Relaxed structures from a DFT study of Sb on Zr's site in ZrO2 (P21/c)

They can include metastable forms and reference structures, such as a clean host or a free molecule. Learned potentials proposed many of the starting structures, and made any amorphous part.

A periodic cell (O96SbZr47, charge +1), relaxed in HSE06:
144
Lattice="-4.2653 -10.3944 -5.2491 4.2653 -10.3944 5.2491 -11.1837 5.1972 5.2491" pbc="T T T"
Zr -3.36 -10.18 -3.733
O -4.942 -9.069 -2.755
O -4.474 -11.726 -2.501
O -4.478 -6.538 -2.514
O -2.593 -4.284 -1.85
O -2.608 -14.687 -1.836
O -7.747 -9.51 -1.842
O -2.607 -9.486 -1.838
Zr -6.026 -10.588 -1.54
Zr -6.054 -5.428 -1.54
Zr -3.807 -13.211 -1.101
Zr -8.958 -8.037 -1.092
Zr -3.8 -8.004 -1.102
O -2.109 -17.284 -0.785
O -7.259 -12.084 -0.757
O -2.114 -12.088 -0.779
O -12.404 -6.911 -0.787
O -7.259 -6.913 -0.794
O -2.115 -6.868 -0.759
O -5.371 -3.924 -0.172
O -0.222 -19.52 -0.143
O -5.396 -14.312 -0.112
O -0.231 -14.323 -0.122
O -10.528 -9.171 -0.107
O -5.365 -9.12 -0.129
O -0.228 -9.12 -0.11
O -10.543 -3.95 -0.117
O -0.233 -3.932 -0.117
O -4.941 -11.647 0.124
O -10.077 -6.487 0.124
O -4.937 -6.452 0.11
O -3.063 -13.887 0.794
O -8.186 -8.72 0.778
O -3.05 -8.672 0.798
O -13.348 -3.499 0.782
O -8.226 -3.508 0.779
O -3.052 -3.501 0.776
Zr -1.329 -17.97 1.085
Zr -1.348 -12.773 1.104
Zr -11.649 -7.588 1.108
Zr -6.492 -7.585 1.094
Zr -1.36 -7.546 1.122
Zr -11.642 -2.383 1.105
Zr -6.503 -2.442 1.094
Zr -1.348 -2.384 1.097
Zr -6.423 -12.759 1.154
Zr -4.246 -15.383 1.525
Zr 0.903 -15.37 1.521
Zr -4.236 -10.158 1.53
Zr 0.888 -10.174 1.532
Zr -9.42 -4.995 1.531
Zr -4.297 -4.959 1.494
Zr 0.886 -4.972 1.533
Zr -4.215 0.224 1.509
Zr -9.375 -10.171 1.555
O -2.547 -16.501 1.827
O -2.544 -11.283 1.844
O -12.847 -6.1 1.84
O -7.736 -6.145 1.839
O -7.635 -0.896 1.845
O -7.678 -11.305 1.859
O -2.58 -6.059 1.894
O -2.542 -0.909 1.854
O -5.937 -4.003 2.352
O -5.822 -14.267 2.512
O -0.666 -14.26 2.487
O -10.962 -9.063 2.51
O -5.819 -9.076 2.502
O -0.67 -9.043 2.506
O -10.98 -3.865 2.513
O -0.688 -3.859 2.514
O -5.804 1.271 2.503
O -5.374 -16.96 2.745
O -10.521 -11.731 2.742
O -5.368 -6.562 2.734
O -5.344 -11.731 2.758
O -0.222 -11.719 2.76
O -10.528 -6.53 2.753
O -0.246 -6.506 2.766
O -10.5 -1.336 2.756
O -5.335 -1.54 2.853
O -8.636 -14.701 3.405
O -3.498 -14.714 3.412
O -8.629 -9.493 3.416
O -3.485 -9.482 3.42
O 1.666 -9.478 3.401
O -8.643 -4.296 3.403
O -3.609 -4.182 3.435
O -8.63 0.882 3.421
Zr -6.933 -15.829 3.735
Zr -12.082 -10.607 3.731
Zr -6.924 -10.612 3.737
Zr -1.792 -10.621 3.743
Zr -12.09 -5.412 3.732
Zr -6.928 -5.416 3.672
Zr -1.812 -5.392 3.745
Zr -12.079 -0.217 3.723
Zr -6.944 -0.234 3.728
Zr -9.83 -13.213 4.142
Zr 0.464 -13.212 4.14
Zr -4.696 -8.013 4.149
Zr 0.451 -8.006 4.14
Zr -4.693 -13.228 4.16
Zr -9.841 -8.006 4.155
Zr -9.847 -2.827 4.155
Zr -9.846 2.375 4.152
Sb -4.629 -2.737 4.301
O -8.133 -12.094 4.468
O -2.988 -12.114 4.455
O 2.154 -12.074 4.474
O -8.141 -6.894 4.463
O -3.013 -6.858 4.488
O -8.128 -1.692 4.492
O -6.158 -3.854 5.008
O -6.25 -9.124 5.132
O -1.113 -9.116 5.125
O -10.952 -11.658 5.363
O -5.8 -11.661 5.381
O -0.67 -11.655 5.409
O -10.964 -6.461 5.379
O -0.67 -6.452 5.366
O -5.827 -6.426 5.366
O -10.958 -1.265 5.388
O -5.719 -1.311 5.374
O -10.955 3.929 5.366
O -9.074 -8.702 6.029
O -3.927 -8.693 6.046
O 1.223 -8.709 6.024
O -9.053 -3.524 6.025
O -3.924 -3.459 6.042
O -9.087 1.692 6.039
Zr -7.383 -7.572 6.341
Zr -2.219 -7.593 6.349
Zr -7.402 -2.373 6.365
Zr -5.12 -10.181 6.78
Zr -5.121 -5.011 6.784
O -8.577 -11.303 7.099
O -8.593 -6.109 7.097
O -3.425 -6.095 7.09
O -8.591 -0.906 7.096
O -6.694 -3.878 7.699
O -6.689 -9.063 7.752
O -6.241 -6.53 7.988
Zr -7.823 -5.419 8.966

A periodic cell (O96SbZr47, charge -1), relaxed in HSE06:
144
Lattice="-4.2653 -10.3944 -5.2491 4.2653 -10.3944 5.2491 -11.1837 5.1972 5.2491" pbc="T T T"
Zr -3.364 -10.179 -3.722
O -4.935 -9.056 -2.738
O -4.472 -11.724 -2.502
O -4.476 -6.532 -2.502
O -2.608 -14.693 -1.829
O -7.769 -9.527 -1.821
O -2.613 -9.504 -1.83
O -2.609 -4.311 -1.837
Zr -6.024 -10.582 -1.537
Zr -6.045 -5.415 -1.529
Zr -3.809 -13.21 -1.093
Zr -8.964 -8.01 -1.109
Zr -3.803 -8.009 -1.097
O -2.096 -17.299 -0.791
O -7.076 -12.143 -0.774
O -2.09 -12.104 -0.799
O -12.414 -6.888 -0.787
O -7.246 -6.899 -0.794
O -2.098 -6.904 -0.796
O -5.36 -3.931 -0.169
O -0.238 -19.529 -0.097
O -5.362 -14.34 -0.106
O -0.22 -14.325 -0.131
O -10.537 -9.077 -0.139
O -5.373 -9.126 -0.12
O -0.241 -9.135 -0.127
O -10.546 -3.929 -0.122
O -0.231 -3.932 -0.117
O -4.924 -6.466 0.119
O -10.074 -6.449 0.113
O -4.854 -11.65 0.152
O -3.04 -13.887 0.792
O -8.198 -8.698 0.78
O -3.042 -8.688 0.787
O -13.356 -3.49 0.799
O -8.217 -3.506 0.779
O -3.056 -3.492 0.796
Zr -1.346 -17.972 1.1
Zr -6.423 -12.759 1.146
Zr -1.332 -12.775 1.088
Zr -11.636 -7.576 1.088
Zr -6.503 -7.577 1.106
Zr -1.331 -7.576 1.1
Zr -11.644 -2.381 1.098
Zr -6.488 -2.38 1.102
Zr -1.352 -2.382 1.104
Zr -4.243 -15.376 1.53
Zr 0.902 -15.371 1.519
Zr -9.415 -10.159 1.525
Zr -4.231 -10.163 1.532
Zr 0.902 -10.174 1.522
Zr -9.398 -4.982 1.529
Zr -4.269 -4.986 1.51
Zr 0.905 -4.978 1.53
Zr -4.279 0.204 1.52
O -2.535 -16.478 1.829
O -7.69 -11.298 1.822
O -2.528 -11.291 1.834
O -12.842 -6.086 1.828
O -7.729 -6.135 1.844
O -2.529 -6.108 1.826
O -2.542 -0.889 1.832
O -7.802 -0.963 1.855
O -5.918 -3.983 2.358
O -5.807 -14.252 2.52
O -0.665 -14.258 2.483
O -10.973 -9.057 2.5
O -5.821 -9.071 2.503
O -0.669 -9.063 2.506
O -10.977 -3.866 2.501
O -0.669 -3.863 2.51
O -5.822 1.392 2.507
O -5.47 -1.186 2.574
O -5.356 -16.895 2.746
O -0.202 -11.735 2.722
O -5.361 -6.556 2.743
O -10.52 -6.536 2.74
O -0.197 -6.54 2.748
O -10.516 -11.729 2.77
O -5.353 -11.725 2.758
O -10.537 -1.338 2.75
O -8.647 -14.693 3.419
O -3.48 -14.689 3.411
O -8.641 -9.497 3.424
O -3.482 -9.506 3.416
O 1.648 -9.517 3.433
O -3.472 -4.381 3.408
O -8.654 -4.313 3.422
O -8.648 0.905 3.413
Zr -6.941 -15.808 3.723
Zr -12.083 -10.616 3.722
Zr -6.941 -10.615 3.723
Zr -1.771 -10.623 3.718
Zr -12.081 -5.416 3.718
Zr -6.911 -5.392 3.724
Zr -1.76 -5.441 3.721
Zr -12.086 -0.217 3.724
Zr -6.945 -0.23 3.713
Zr 0.459 -13.21 4.136
Zr -9.832 -8.005 4.148
Zr -9.843 -2.819 4.15
Zr -9.853 -13.21 4.16
Zr -4.689 -13.218 4.169
Zr -4.693 -8.022 4.153
Zr 0.462 -8.024 4.162
Sb -4.514 -2.832 4.223
Zr -9.847 2.377 4.154
O -8.142 -12.098 4.456
O -2.99 -12.089 4.468
O 2.177 -12.113 4.456
O -8.127 -6.897 4.462
O -2.966 -6.927 4.451
O -8.152 -1.716 4.461
O -6.271 -9.139 5.125
O -1.112 -9.144 5.131
O -0.631 -11.672 5.316
O -6.383 -4.039 5.261
O -10.959 -11.658 5.377
O -5.822 -11.662 5.366
O -10.946 -6.457 5.36
O -5.771 -6.504 5.371
O -0.647 -6.472 5.374
O -10.96 -1.258 5.371
O -5.92 -1.151 5.437
O -10.956 3.933 5.374
O -9.085 -8.682 6.042
O -3.928 -8.71 6.038
O -9.084 1.705 6.039
O 1.213 -8.669 6.051
O -9.126 -3.466 6.062
O -3.892 -3.52 6.072
Zr -7.374 -7.572 6.339
Zr -7.373 -2.385 6.347
Zr -2.234 -7.569 6.352
Zr -5.145 -10.181 6.777
Zr -5.175 -4.992 6.796
O -8.58 -11.286 7.076
O -8.571 -6.084 7.085
O -3.437 -6.102 7.09
O -8.589 -0.894 7.098
O -6.717 -9.053 7.757
O -6.719 -3.853 7.812
O -6.25 -6.527 7.996
Zr -7.822 -5.414 8.984

A periodic cell (O96SbZr47, charge +1), relaxed in DD-r2SCAN (20.6% exact exchange):
144
Lattice="-4.2734 -10.3983 -5.2344 4.2734 -10.3983 5.2344 -11.1317 5.1992 5.2344" pbc="T T T"
Zr -3.364 -10.189 -3.723
O -4.944 -9.071 -2.743
O -4.463 -11.734 -2.501
O -4.466 -6.543 -2.515
O -2.624 -14.717 -1.811
O -7.75 -9.541 -1.815
O -2.622 -9.513 -1.814
O -2.608 -4.309 -1.828
Zr -6.014 -10.59 -1.535
Zr -6.039 -5.424 -1.537
Zr -3.8 -13.212 -1.099
Zr -8.937 -8.035 -1.09
Zr -3.794 -8.003 -1.1
O -2.087 -17.316 -0.805
O -7.23 -12.111 -0.775
O -2.092 -12.117 -0.799
O -12.352 -6.938 -0.807
O -7.222 -6.94 -0.814
O -2.094 -6.894 -0.777
O -5.361 -3.928 -0.166
O -0.228 -19.53 -0.139
O -5.387 -14.32 -0.108
O -0.237 -14.331 -0.116
O -10.505 -9.178 -0.101
O -5.356 -9.127 -0.124
O -0.235 -9.125 -0.104
O -10.518 -3.953 -0.111
O -0.237 -3.936 -0.113
O -4.918 -11.651 0.116
O -10.039 -6.487 0.117
O -4.914 -6.452 0.103
O -3.068 -13.868 0.812
O -8.175 -8.699 0.796
O -3.055 -8.653 0.814
O -13.322 -3.477 0.798
O -8.213 -3.485 0.797
O -3.053 -3.482 0.79
Zr -1.32 -17.983 1.081
Zr -6.399 -12.769 1.147
Zr -1.337 -12.783 1.1
Zr -11.608 -7.596 1.104
Zr -6.466 -7.592 1.091
Zr -1.349 -7.555 1.117
Zr -11.601 -2.389 1.101
Zr -6.476 -2.446 1.091
Zr -1.336 -2.39 1.092
Zr -4.229 -15.394 1.52
Zr 0.907 -15.381 1.515
Zr -9.342 -10.18 1.549
Zr -4.219 -10.168 1.525
Zr 0.891 -10.183 1.527
Zr -9.386 -5.002 1.526
Zr -4.278 -4.964 1.491
Zr 0.891 -4.98 1.527
Zr -4.2 0.216 1.507
O -2.514 -16.483 1.8
O -7.632 -11.287 1.833
O -2.512 -11.264 1.817
O -12.784 -6.078 1.813
O -7.689 -6.124 1.814
O -7.586 -0.873 1.82
O -2.51 -0.888 1.828
O -2.551 -6.043 1.871
O -5.914 -3.999 2.354
O -5.801 -14.269 2.511
O -0.661 -14.264 2.486
O -10.927 -9.064 2.508
O -5.799 -9.076 2.5
O -0.666 -9.046 2.505
O -10.944 -3.864 2.511
O -0.681 -3.859 2.511
O -5.783 1.276 2.502
O -5.338 -16.966 2.73
O -10.471 -11.738 2.726
O -5.309 -11.737 2.743
O -0.202 -11.726 2.745
O -5.333 -6.563 2.72
O -10.478 -6.535 2.739
O -10.451 -1.339 2.74
O -0.226 -6.511 2.751
O -5.294 -1.545 2.838
O -8.612 -14.728 3.412
O -3.491 -14.743 3.422
O -8.607 -9.521 3.426
O -3.477 -9.508 3.429
O 1.659 -9.506 3.412
O -8.62 -4.32 3.414
O -3.598 -4.196 3.443
O -8.606 0.858 3.431
Zr -6.895 -15.829 3.724
Zr -12.03 -10.607 3.719
Zr -6.887 -10.611 3.726
Zr -1.769 -10.619 3.731
Zr -12.039 -5.409 3.721
Zr -6.892 -5.412 3.664
Zr -1.791 -5.389 3.732
Zr -12.027 -0.212 3.711
Zr -6.905 -0.23 3.716
Zr -9.785 -13.213 4.129
Zr -4.662 -13.227 4.147
Zr 0.479 -13.212 4.127
Zr -9.797 -8.004 4.143
Zr -4.668 -8.01 4.137
Zr 0.465 -8.005 4.129
Zr -9.803 -2.823 4.143
Zr -9.801 2.381 4.138
Sb -4.598 -2.735 4.288
O -8.073 -12.123 4.434
O -2.943 -12.14 4.422
O 2.185 -12.103 4.44
O -8.081 -6.922 4.429
O -2.972 -6.881 4.456
O -8.069 -1.717 4.458
O -6.121 -3.851 4.996
O -6.218 -9.129 5.123
O -1.097 -9.122 5.116
O -10.891 -11.661 5.34
O -0.639 -6.453 5.344
O -5.78 -6.425 5.343
O -5.668 -1.31 5.348
O -10.894 3.932 5.343
O -5.753 -11.663 5.358
O -0.637 -11.658 5.386
O -10.903 -6.461 5.356
O -10.897 -1.264 5.365
O -9.041 -8.682 6.032
O -3.909 -8.671 6.049
O 1.226 -8.691 6.029
O -9.019 -3.503 6.028
O -3.903 -3.439 6.036
O -9.053 1.718 6.041
Zr -7.334 -7.581 6.323
Zr -2.186 -7.6 6.332
Zr -7.351 -2.379 6.344
Zr -5.077 -10.191 6.761
Zr -5.078 -5.015 6.76
O -3.367 -6.071 7.048
O -8.507 -11.285 7.057
O -8.523 -6.088 7.056
O -8.518 -0.882 7.053
O -6.644 -9.065 7.735
O -6.65 -3.878 7.681
O -6.183 -6.535 7.958
Zr -7.763 -5.416 8.939

A periodic cell (O96SbZr47, charge -1), relaxed in DD-r2SCAN (20.6% exact exchange):
144
Lattice="-4.2734 -10.3983 -5.2344 4.2734 -10.3983 5.2344 -11.1317 5.1992 5.2344" pbc="T T T"
Zr -3.371 -10.188 -3.711
O -4.94 -9.057 -2.723
O -4.462 -11.731 -2.501
O -4.465 -6.537 -2.501
O -2.628 -14.725 -1.799
O -7.775 -9.564 -1.788
O -2.632 -9.533 -1.802
O -2.629 -4.34 -1.808
Zr -6.014 -10.582 -1.53
Zr -6.032 -5.411 -1.525
Zr -3.804 -13.21 -1.09
Zr -8.945 -8.009 -1.106
Zr -3.798 -8.007 -1.093
O -2.075 -17.333 -0.809
O -7.03 -12.188 -0.8
O -2.071 -12.134 -0.819
O -12.367 -6.912 -0.804
O -7.209 -6.93 -0.817
O -2.078 -6.932 -0.814
O -5.352 -3.933 -0.162
O -0.246 -19.538 -0.09
O -5.353 -14.35 -0.097
O -0.229 -14.332 -0.124
O -10.516 -9.081 -0.132
O -5.366 -9.132 -0.112
O -0.248 -9.14 -0.119
O -10.525 -3.934 -0.115
O -0.239 -3.936 -0.109
O -4.835 -11.65 0.147
O -10.038 -6.45 0.106
O -4.903 -6.464 0.113
O -3.049 -13.864 0.813
O -8.19 -8.678 0.799
O -3.05 -8.664 0.809
O -13.334 -3.466 0.818
O -8.207 -3.485 0.797
O -3.064 -3.467 0.821
Zr -1.337 -17.984 1.098
Zr -6.395 -12.769 1.144
Zr -1.324 -12.785 1.086
Zr -11.598 -7.583 1.086
Zr -6.479 -7.585 1.103
Zr -1.323 -7.583 1.098
Zr -11.606 -2.387 1.096
Zr -6.464 -2.386 1.1
Zr -1.342 -2.388 1.103
Zr -4.226 -15.388 1.526
Zr 0.903 -15.382 1.515
Zr -9.385 -10.168 1.521
Zr -4.215 -10.17 1.53
Zr 0.904 -10.182 1.518
Zr -9.368 -4.989 1.525
Zr -4.254 -4.992 1.506
Zr 0.906 -4.986 1.527
Zr -4.261 0.199 1.515
O -2.5 -16.455 1.8
O -7.644 -11.281 1.794
O -2.495 -11.268 1.807
O -12.781 -6.062 1.802
O -7.687 -6.118 1.818
O -2.497 -6.081 1.802
O -7.761 -0.941 1.83
O -2.509 -0.863 1.805
O -5.902 -3.987 2.355
O -5.789 -14.255 2.519
O -0.661 -14.262 2.483
O -10.941 -9.059 2.5
O -5.804 -9.073 2.504
O -0.665 -9.064 2.506
O -10.944 -3.865 2.501
O -0.667 -3.863 2.511
O -5.804 1.394 2.507
O -5.444 -1.185 2.558
O -5.324 -16.905 2.733
O -5.319 -11.731 2.745
O -0.185 -11.743 2.709
O -5.329 -6.561 2.728
O -10.474 -6.541 2.726
O -0.18 -6.545 2.735
O -10.491 -1.34 2.738
O -10.468 -11.735 2.756
O -8.625 -14.719 3.426
O -3.476 -14.72 3.424
O -8.621 -9.525 3.436
O -3.477 -9.534 3.428
O 1.637 -9.547 3.447
O -3.473 -4.411 3.43
O -8.635 -4.338 3.433
O -8.629 0.882 3.426
Zr -6.906 -15.809 3.713
Zr -12.034 -10.616 3.712
Zr -6.906 -10.614 3.714
Zr -1.751 -10.621 3.708
Zr -12.032 -5.412 3.709
Zr -6.877 -5.388 3.714
Zr -1.738 -5.439 3.713
Zr -12.037 -0.211 3.715
Zr -6.907 -0.227 3.703
Zr -9.811 -13.21 4.148
Zr 0.472 -13.21 4.125
Zr -9.791 -8.003 4.137
Zr -4.665 -8.02 4.141
Zr -9.801 -2.814 4.139
Zr -9.805 2.383 4.143
Zr -4.661 -13.217 4.159
Zr 0.475 -8.021 4.151
Sb -4.467 -2.836 4.213
O -8.085 -12.127 4.423
O -2.947 -12.119 4.435
O 2.207 -12.144 4.424
O -2.922 -6.956 4.417
O -8.071 -6.923 4.431
O -8.095 -1.74 4.429
O -6.243 -9.144 5.118
O -1.097 -9.15 5.123
O -6.349 -4.044 5.249
O -5.779 -11.665 5.345
O -0.601 -11.673 5.295
O -10.888 -6.456 5.339
O -10.901 -11.659 5.356
O -5.728 -6.503 5.35
O -0.617 -6.472 5.353
O -10.901 -1.256 5.351
O -5.879 -1.146 5.418
O -10.898 3.937 5.354
O -9.056 -8.66 6.048
O -3.912 -8.689 6.042
O -9.054 1.731 6.046
O 1.213 -8.644 6.06
O -3.874 -3.496 6.065
O -9.092 -3.444 6.067
Zr -7.329 -7.579 6.322
Zr -2.202 -7.578 6.334
Zr -7.325 -2.39 6.327
Zr -5.109 -10.19 6.76
Zr -5.136 -4.999 6.776
O -8.51 -11.264 7.035
O -8.504 -6.062 7.047
O -3.383 -6.079 7.048
O -8.522 -0.871 7.06
O -6.679 -9.054 7.743
O -6.677 -3.852 7.794
O -6.195 -6.531 7.968
Zr -7.765 -5.411 8.96

A periodic cell (O96SbZr47, charge +1), relaxed in r2SCAN:
144
Lattice="-4.2817 -10.4501 -5.2588 4.2817 -10.4501 5.2588 -11.1779 5.2251 5.2588" pbc="T T T"
Zr -3.373 -10.235 -3.743
O -4.961 -9.115 -2.756
O -4.472 -11.793 -2.513
O -4.475 -6.576 -2.525
O -2.631 -14.795 -1.814
O -7.776 -9.591 -1.818
O -2.629 -9.565 -1.817
O -2.617 -4.336 -1.83
Zr -6.032 -10.646 -1.541
Zr -6.057 -5.456 -1.541
Zr -3.814 -13.282 -1.107
Zr -8.97 -8.078 -1.097
Zr -3.808 -8.048 -1.108
O -2.092 -17.406 -0.814
O -7.247 -12.178 -0.787
O -2.098 -12.181 -0.807
O -12.394 -6.975 -0.816
O -7.246 -6.978 -0.824
O -2.099 -6.934 -0.788
O -5.387 -3.95 -0.161
O -0.232 -19.628 -0.139
O -5.406 -14.394 -0.109
O -0.242 -14.404 -0.117
O -10.546 -9.223 -0.102
O -5.38 -9.174 -0.125
O -0.239 -9.172 -0.106
O -10.557 -3.973 -0.112
O -0.242 -3.957 -0.115
O -4.933 -11.709 0.117
O -10.07 -6.518 0.119
O -4.927 -6.485 0.104
O -3.08 -13.933 0.821
O -8.207 -8.736 0.807
O -3.067 -8.693 0.823
O -13.371 -3.491 0.806
O -8.242 -3.498 0.808
O -3.066 -3.495 0.799
Zr -1.324 -18.068 1.089
Zr -1.342 -12.843 1.108
Zr -11.649 -7.629 1.111
Zr -6.488 -7.626 1.097
Zr -1.353 -7.589 1.124
Zr -11.642 -2.396 1.108
Zr -6.499 -2.45 1.098
Zr -1.341 -2.398 1.1
Zr -6.422 -12.83 1.153
Zr -4.247 -15.466 1.526
Zr 0.905 -15.454 1.521
Zr -4.238 -10.215 1.53
Zr 0.889 -10.23 1.532
Zr -9.424 -5.021 1.531
Zr -4.295 -4.986 1.498
Zr 0.89 -5 1.532
Zr -4.221 0.223 1.513
Zr -9.379 -10.227 1.553
O -2.524 -16.561 1.803
O -7.661 -11.34 1.835
O -2.523 -11.317 1.82
O -12.831 -6.105 1.817
O -7.711 -6.143 1.814
O -7.618 -0.872 1.822
O -2.521 -0.887 1.829
O -2.559 -6.071 1.872
O -5.926 -4 2.385
O -5.829 -14.339 2.521
O -0.671 -14.334 2.499
O -10.973 -9.108 2.519
O -5.827 -9.119 2.511
O -0.675 -9.091 2.515
O -10.989 -3.882 2.522
O -0.689 -3.878 2.521
O -5.812 1.288 2.513
O -5.357 -17.05 2.744
O -10.508 -11.797 2.739
O -5.352 -6.594 2.735
O -5.327 -11.796 2.757
O -0.203 -11.786 2.758
O -10.514 -6.568 2.752
O -0.224 -6.545 2.765
O -5.316 -1.533 2.84
O -10.489 -1.347 2.754
O -8.647 -14.804 3.432
O -3.508 -14.82 3.444
O -8.643 -9.574 3.446
O 1.658 -9.56 3.434
O -8.655 -4.346 3.436
O -3.495 -9.56 3.45
O -3.604 -4.234 3.461
O -8.645 0.86 3.452
Zr -6.922 -15.912 3.743
Zr -12.076 -10.665 3.738
Zr -6.914 -10.669 3.744
Zr -1.778 -10.676 3.749
Zr -12.084 -5.441 3.74
Zr -6.921 -5.445 3.686
Zr -12.073 -0.218 3.731
Zr -6.935 -0.233 3.735
Zr -1.797 -5.423 3.752
Zr -9.828 -13.284 4.146
Zr 0.472 -13.283 4.145
Zr 0.46 -8.05 4.147
Zr -4.686 -13.297 4.165
Zr -9.84 -8.05 4.159
Zr -4.691 -8.056 4.154
Zr -9.846 -2.841 4.16
Zr -9.844 2.389 4.156
Sb -4.625 -2.758 4.296
O -8.107 -12.187 4.449
O -2.959 -12.204 4.438
O -8.115 -6.962 4.443
O 2.188 -12.17 4.453
O -2.985 -6.922 4.47
O -8.104 -1.73 4.472
O -6.16 -3.879 5.031
O -6.251 -9.177 5.146
O -1.111 -9.169 5.139
O -10.933 -11.718 5.366
O -5.777 -11.721 5.384
O -0.643 -11.715 5.409
O -10.945 -6.493 5.382
O -5.805 -6.459 5.37
O -0.643 -6.485 5.371
O -10.939 -1.27 5.391
O -5.699 -1.314 5.371
O -10.937 3.953 5.369
O -9.083 -8.721 6.066
O -3.932 -8.71 6.082
O 1.222 -8.729 6.063
O -9.062 -3.515 6.063
O -3.923 -3.456 6.066
O -9.094 1.73 6.074
Zr -7.367 -7.615 6.355
Zr -2.2 -7.633 6.363
Zr -7.385 -2.387 6.376
Zr -5.108 -10.236 6.789
Zr -5.109 -5.036 6.791
O -8.546 -11.337 7.084
O -8.561 -6.114 7.082
O -3.388 -6.099 7.076
O -8.556 -0.881 7.08
O -6.688 -3.896 7.72
O -6.683 -9.109 7.769
O -6.213 -6.568 7.997
Zr -7.801 -5.448 8.983

A periodic cell (O96SbZr47, charge -1), relaxed in r2SCAN:
144
Lattice="-4.2817 -10.4501 -5.2588 4.2817 -10.4501 5.2588 -11.1779 5.2251 5.2588" pbc="T T T"
Zr -3.38 -10.234 -3.73
O -4.956 -9.101 -2.737
O -4.471 -11.79 -2.512
O -4.474 -6.57 -2.512
O -2.635 -14.801 -1.803
O -7.799 -9.61 -1.795
O -2.639 -9.584 -1.805
O -2.636 -4.364 -1.811
Zr -6.031 -10.639 -1.534
Zr -6.049 -5.443 -1.53
Zr -3.819 -13.28 -1.097
Zr -8.976 -8.054 -1.113
Zr -3.812 -8.051 -1.1
O -2.082 -17.422 -0.818
O -7.062 -12.241 -0.804
O -2.077 -12.198 -0.827
O -12.408 -6.953 -0.813
O -7.234 -6.967 -0.824
O -2.082 -6.97 -0.824
O -5.375 -3.954 -0.162
O -0.25 -19.636 -0.093
O -5.377 -14.421 -0.1
O -0.233 -14.405 -0.125
O -5.388 -9.177 -0.114
O -0.251 -9.187 -0.12
O -10.555 -9.131 -0.132
O -10.565 -3.955 -0.116
O -0.243 -3.956 -0.111
O -4.849 -11.707 0.147
O -10.07 -6.483 0.108
O -4.917 -6.496 0.114
O -3.061 -13.93 0.822
O -8.22 -8.718 0.807
O -3.061 -8.704 0.817
O -13.383 -3.479 0.828
O -8.239 -3.496 0.807
O -3.076 -3.481 0.827
Zr -1.342 -18.07 1.105
Zr -6.423 -12.828 1.148
Zr -1.329 -12.844 1.093
Zr -11.639 -7.617 1.094
Zr -6.5 -7.618 1.11
Zr -1.326 -7.617 1.105
Zr -11.646 -2.395 1.104
Zr -6.486 -2.395 1.106
Zr -1.347 -2.395 1.11
Zr -4.246 -15.46 1.531
Zr 0.902 -15.454 1.52
Zr -9.419 -10.214 1.527
Zr -4.234 -10.217 1.534
Zr 0.902 -10.228 1.524
Zr -9.406 -5.009 1.53
Zr -4.271 -5.012 1.513
Zr 0.904 -5.006 1.532
Zr -4.279 0.204 1.52
O -2.511 -16.535 1.804
O -7.674 -11.333 1.801
O -2.506 -11.321 1.811
O -12.828 -6.09 1.805
O -7.715 -6.143 1.82
O -2.507 -6.109 1.803
O -7.782 -0.936 1.83
O -2.52 -0.864 1.809
O -5.927 -3.999 2.372
O -5.816 -14.327 2.53
O -0.67 -14.332 2.494
O -10.986 -9.103 2.51
O -5.831 -9.117 2.514
O -0.674 -9.108 2.517
O -10.99 -3.883 2.512
O -0.676 -3.881 2.521
O -5.833 1.397 2.517
O -5.455 -1.202 2.585
O -5.342 -16.992 2.747
O -0.185 -11.801 2.725
O -10.51 -6.575 2.741
O -5.349 -6.594 2.741
O -0.181 -6.578 2.748
O -10.506 -11.795 2.768
O -5.338 -11.791 2.758
O -10.526 -1.348 2.751
O -3.493 -14.797 3.445
O -3.495 -9.586 3.449
O -3.491 -4.439 3.445
O -8.666 0.883 3.446
O -8.663 -14.8 3.451
O -8.657 -9.576 3.457
O 1.639 -9.596 3.467
O -8.67 -4.363 3.454
Zr -6.933 -15.893 3.733
Zr -12.08 -10.673 3.732
Zr -6.933 -10.672 3.733
Zr -1.761 -10.679 3.728
Zr -1.75 -5.468 3.731
Zr -12.078 -5.444 3.728
Zr -6.904 -5.421 3.733
Zr -12.081 -0.217 3.734
Zr -6.936 -0.229 3.722
Zr 0.466 -13.28 4.142
Zr -9.853 -13.28 4.165
Zr -4.686 -13.288 4.174
Zr -4.689 -8.064 4.158
Zr 0.469 -8.065 4.168
Zr -9.833 -8.048 4.154
Zr -9.843 -2.833 4.156
Sb -4.513 -2.846 4.229
Zr -9.848 2.391 4.16
O -8.118 -12.192 4.438
O -2.962 -12.184 4.449
O 2.208 -12.207 4.439
O -8.105 -6.961 4.446
O -2.937 -6.995 4.432
O -8.127 -1.752 4.444
O -6.275 -9.189 5.14
O -1.111 -9.197 5.146
O -0.608 -11.731 5.325
O -6.381 -4.058 5.267
O -10.943 -11.717 5.382
O -5.802 -11.722 5.371
O -10.931 -6.488 5.366
O -5.753 -6.532 5.375
O -0.623 -6.504 5.379
O -10.943 -1.262 5.376
O -5.894 -1.159 5.439
O -10.94 3.957 5.38
O -9.096 -8.7 6.081
O -3.935 -8.728 6.075
O 1.209 -8.686 6.092
O -9.131 -3.459 6.099
O -3.898 -3.51 6.108
O -9.094 1.743 6.079
Zr -7.361 -7.612 6.354
Zr -2.216 -7.611 6.365
Zr -7.359 -2.397 6.361
Zr -5.137 -10.235 6.788
Zr -5.162 -5.018 6.805
O -8.548 -11.317 7.063
O -8.543 -6.089 7.074
O -3.403 -6.107 7.077
O -8.561 -0.872 7.087
O -6.716 -9.098 7.778
O -6.715 -3.871 7.828
O -6.224 -6.565 8.006
Zr -7.802 -5.443 9.003
